Relaxed surfaces of InGaN2 (I-42d)

Miller indices refer to the conventional cell with roughly a = 4.8 Å, c = 9.5 Å. A slab's termination, or an adsorbate's site, needn't be the most stable one. Unless it was free, the lattice is the bulk crystal's, which may come from another functional.

A (110) slab (8 Ga, 8 In and 16 N atoms), relaxed in r2SCAN+rVV10:
32
Lattice="5.7553 0 0 -1.8188 5.4604 0 0 0 26.3647" pbc="T T F"
N 2.097 4.847 7.14
N -0.017 1.932 7.384
In 1.839 2.825 7.405
Ga 5.569 0.099 7.542
N -0.91 4.657 8.84
In 2.882 0.004 8.937
Ga -0.893 2.712 8.931
N 3.015 2.129 9.086
N 0.129 2.138 10.532
Ga 1.99 2.72 10.663
In -1.797 5.451 10.678
N 1.955 4.669 10.769
N 2.869 1.936 12.217
In -0.883 2.716 12.339
Ga 1.088 5.447 12.332
N -0.771 4.863 12.468
N 2.107 4.863 13.897
In 1.995 2.716 14.026
Ga -1.789 5.447 14.033
N -0.009 1.936 14.148
N -0.922 4.669 15.596
Ga -0.888 2.72 15.702
In 1.081 5.451 15.686
N 3.006 2.138 15.833
N 0.137 2.129 17.279
In 0.005 0.004 17.427
Ga 1.985 2.712 17.434
N 1.968 4.657 17.525
Ga 2.691 0.099 18.822
N 2.86 1.932 18.981
In 4.717 2.825 18.96
N -0.781 4.847 19.225

A (102) slab (14 Ga, 14 In and 28 N atoms), relaxed in r2SCAN+rVV10:
56
Lattice="4.7598 0 0 0 13.3344 0 0 0 24.5813" pbc="T T F"
N 3.656 1.807 7.158
N 3.415 11.648 7.241
N 3.795 4.999 7.276
N 3.557 8.171 7.369
In 4.583 9.951 7.404
In 4.602 13.327 7.396
Ga 4.573 3.356 7.558
Ga 4.567 6.645 7.566
In 2.407 1.623 8.917
In 2.385 4.983 8.895
N 1.219 6.765 8.855
Ga 2.392 8.31 8.906
N 1.381 9.97 8.902
Ga 2.413 11.625 8.913
N 1.086 3.299 8.993
N 1.235 13.171 9.046
N 3.596 11.726 10.497
N 3.775 1.599 10.622
N 3.413 8.277 10.613
In 0.03 9.937 10.612
Ga 0.032 13.268 10.624
Ga 0.025 3.268 10.659
N 3.587 4.808 10.732
In 0.013 6.603 10.656
N 1.221 3.357 12.191
In 2.419 1.568 12.289
Ga 2.414 4.898 12.29
N 1.399 6.57 12.291
Ga 2.414 8.243 12.291
In 2.419 11.573 12.292
N 1.053 13.238 12.291
N 1.221 9.784 12.39
N 3.587 8.333 13.849
In 0.013 6.538 13.925
Ga 0.025 9.873 13.923
In 0.03 3.204 13.969
N 3.413 4.864 13.968
N 3.775 11.542 13.96
Ga 0.032 13.207 13.957
N 3.596 1.414 14.084
N 1.235 13.305 15.536
N 1.086 9.842 15.588
Ga 2.413 1.515 15.668
N 1.381 3.171 15.679
Ga 2.392 4.831 15.675
N 1.219 6.375 15.726
In 2.385 8.157 15.686
In 2.407 11.518 15.664
Ga 4.567 6.495 17.015
Ga 4.573 9.785 17.024
In 4.583 3.19 17.177
N 3.557 4.97 17.213
In 4.602 13.149 17.185
N 3.415 1.492 17.341
N 3.795 8.142 17.305
N 3.656 11.334 17.423

A (110) slab (12 Ga, 12 In and 24 N atoms), relaxed in r2SCAN+rVV10 with the first 16 atoms held:
48
Lattice="5.7553 0 0 -1.8188 5.4604 0 0 0 33.0961" pbc="T T F"
N 2.077 4.877 13.901
Ga 0 0 14.024
In 1.968 2.73 14.024
N -0.034 1.948 14.146
N -0.944 4.679 15.584
In 2.878 0 15.707
Ga -0.909 2.73 15.707
N 2.987 2.147 15.829
N 0.109 2.147 17.267
In 0 0 17.389
Ga 1.968 2.73 17.389
N 1.934 4.679 17.512
N 2.843 1.948 18.95
Ga 2.878 0 19.072
In -0.909 2.73 19.072
N -0.8 4.877 19.195
N 2.073 4.859 7.14
N -0.042 1.943 7.382
In 1.814 2.837 7.405
Ga 5.545 0.11 7.541
N -0.934 4.669 8.838
In 2.858 0.016 8.938
Ga 4.838 2.724 8.93
N 2.99 2.141 9.086
N 0.104 2.151 10.531
In 5.752 0.003 10.676
Ga 1.965 2.732 10.663
N 1.93 4.682 10.77
N 2.844 1.948 12.218
In -0.907 2.728 12.337
Ga 1.063 5.459 12.335
N -0.797 4.875 12.465
N 2.081 4.875 20.631
In 1.97 2.728 20.759
Ga -1.814 5.459 20.761
N -0.033 1.948 20.878
N -0.947 4.682 22.326
In 2.875 0.003 22.421
Ga 4.843 2.732 22.433
N 2.982 2.151 22.566
N 0.113 2.141 24.01
In 5.736 0.016 24.158
Ga 1.96 2.724 24.166
N 1.944 4.669 24.258
Ga 2.667 0.11 25.555
N 2.835 1.943 25.714
In 4.692 2.837 25.692
N -0.805 4.859 25.956

A (102) slab (22 Ga, 22 In and 44 N atoms), relaxed in r2SCAN+rVV10 with the first 26 atoms held:
88
Lattice="4.7598 0 0 0 13.3344 0 0 0 31.2473" pbc="T T F"
N 1.19 9.78 12.412
N 3.57 8.329 13.836
In 0 3.205 13.957
N 3.397 4.871 13.957
In 0 6.538 13.957
Ga 0 9.872 13.957
N 3.743 11.539 13.957
Ga 0 13.205 13.957
N 3.57 1.414 14.078
N 1.19 13.297 15.502
Ga 2.38 1.505 15.624
N 1.363 3.172 15.624
Ga 2.38 4.839 15.624
In 2.38 8.173 15.624
N 1.017 9.839 15.624
In 2.38 11.506 15.624
N 1.19 6.382 15.745
N 3.57 4.93 17.169
N 3.397 1.473 17.29
In 0 3.14 17.29
Ga 0 6.474 17.29
N 3.743 8.14 17.29
Ga 0 9.807 17.29
In 0 13.141 17.29
N 3.57 11.35 17.411
N 1.19 9.899 18.835
N 3.63 1.805 7.152
N 3.388 11.645 7.242
N 3.768 4.999 7.271
N 3.529 8.17 7.372
In 4.557 9.949 7.412
In 4.574 13.324 7.392
Ga 4.546 3.356 7.549
Ga 4.54 6.644 7.57
In 2.38 1.621 8.911
In 2.358 4.983 8.891
N 1.191 6.765 8.86
Ga 2.364 8.308 8.909
N 1.353 9.968 8.912
Ga 2.385 11.623 8.913
N 1.06 3.298 8.983
N 1.207 13.169 9.041
N 3.569 11.724 10.498
N 3.746 1.598 10.618
Ga 4.759 3.267 10.65
N 3.386 8.277 10.616
In 0.004 9.935 10.626
Ga 0.004 13.267 10.619
N 3.56 4.808 10.728
In 4.745 6.602 10.664
N 1.195 3.358 12.178
In 2.386 1.566 12.282
Ga 2.385 4.9 12.282
N 1.37 6.57 12.299
Ga 2.383 8.24 12.286
In 2.385 11.571 12.286
N 1.02 13.235 12.284
N 1.37 13.109 18.948
Ga 2.385 1.445 18.965
In 2.386 4.778 18.966
N 1.02 6.444 18.963
In 2.385 8.108 18.962
Ga 2.383 11.439 18.961
N 1.195 2.987 19.069
N 3.56 1.537 20.519
Ga 4.759 3.077 20.598
N 3.746 4.747 20.63
Ga 0.004 6.412 20.628
In 0.004 9.744 20.621
N 3.386 11.402 20.632
In 4.745 13.077 20.584
N 3.569 7.955 20.749
N 1.207 6.51 22.207
N 1.06 3.047 22.264
In 2.38 4.723 22.337
Ga 2.385 8.056 22.334
N 1.353 9.711 22.335
Ga 2.364 11.371 22.338
In 2.358 1.362 22.356
N 1.191 12.914 22.387
Ga 4.546 2.989 23.698
Ga 4.54 13.035 23.678
In 4.557 9.73 23.835
In 4.574 6.355 23.855
N 3.529 11.509 23.875
N 3.768 1.345 23.976
N 3.388 8.034 24.006
N 3.63 4.539 24.095
